Relaxed structures: Fm-3m Pt(100) on Fm-3m BaS(100)

5 cells of Pt(100) on 2 of BaS(100), with [031] along [001]; the film is strained by +2.7% and +2.7% in the plane and −4.5% along its normal. The learned potential PET-MAD placed the film on the substrate, for up to three pairs of terminations. DFT then relaxed up to 6 Å on each side of the interface, with the rest of the substrate held and the rest of the film rigid, and the same atoms of each slab alone.

The interface (Ba12Pt30S12), relaxed in r2SCAN+rVV10:
54
Lattice="4.517 4.517 0 -4.517 4.517 0 0 0 40.96" pbc="T T F"
S 0.002 0.002 6.59
Ba -2.255 2.259 6.584
S 0.002 4.519 6.59
Ba -2.255 6.776 6.584
Ba 0.004 0.004 9.724
S -2.257 2.264 9.715
S 2.26 2.264 9.715
Ba 0.004 4.521 9.724
S 0 0 12.932
Ba -2.259 2.259 12.932
Ba 2.259 2.259 12.932
S 0 4.517 12.932
Ba 0 0 16.126
S -2.259 2.259 16.126
S 2.259 2.259 16.126
Ba 0 4.517 16.126
S 0.029 0.032 19.277
Ba 2.281 2.289 19.325
S -0.028 4.491 19.277
Ba 2.238 6.751 19.324
S 2.383 2.397 22.512
Ba -0.105 4.491 22.451
Ba -4.409 4.555 22.452
S 2.136 6.65 22.511
Pt 1.486 6.412 24.779
Pt -1.488 7.173 24.779
Pt -2.26 4.534 25.136
Pt -0.434 0.98 25.216
Pt 0.432 3.572 25.219
Pt 2.258 4.534 26.918
Pt -0.387 5.509 26.859
Pt 0.384 8.076 26.857
Pt 1.423 1.796 27
Pt -1.427 2.755 26.999
Pt -0.47 0.913 28.795
Pt 0.467 3.638 28.795
Pt -2.261 4.534 28.821
Pt 1.339 6.352 28.813
Pt -1.342 7.233 28.812
Pt 1.353 1.824 30.667
Pt -1.357 2.727 30.667
Pt 2.257 4.534 30.667
Pt -0.453 5.437 30.667
Pt 0.45 8.148 30.667
Pt -0.451 0.921 32.541
Pt 0.452 3.631 32.541
Pt -2.258 4.535 32.541
Pt 1.356 6.342 32.541
Pt -1.355 7.245 32.541
Pt 1.357 1.826 34.369
Pt -1.353 2.73 34.369
Pt 2.26 4.536 34.369
Pt -0.45 5.44 34.369
Pt 0.453 8.15 34.369

The strained slab of Fm-3m Pt(100) alone (Pt30), relaxed in r2SCAN+rVV10:
30
Lattice="4.517 4.517 0 -4.517 4.517 0 0 0 22.4" pbc="T T F"
Pt -0.453 0.922 6.588
Pt 0.45 3.632 6.589
Pt -2.26 4.535 6.588
Pt 1.354 6.342 6.588
Pt -1.356 7.246 6.588
Pt 1.353 1.825 8.413
Pt -1.357 2.728 8.413
Pt 2.257 4.535 8.413
Pt -0.453 5.439 8.413
Pt 0.45 8.149 8.413
Pt -0.454 0.921 10.272
Pt 0.449 3.631 10.272
Pt -2.261 4.535 10.272
Pt 1.353 6.341 10.272
Pt -1.358 7.245 10.272
Pt 1.352 1.824 12.138
Pt -1.358 2.728 12.138
Pt 2.256 4.535 12.138
Pt -0.454 5.438 12.138
Pt 0.449 8.148 12.138
Pt -0.452 0.922 14.012
Pt 0.451 3.632 14.012
Pt -2.259 4.535 14.012
Pt 1.355 6.342 14.012
Pt -1.356 7.246 14.012
Pt 1.356 1.827 15.839
Pt -1.354 2.73 15.839
Pt 2.259 4.537 15.839
Pt -0.451 5.44 15.839
Pt 0.452 8.151 15.839
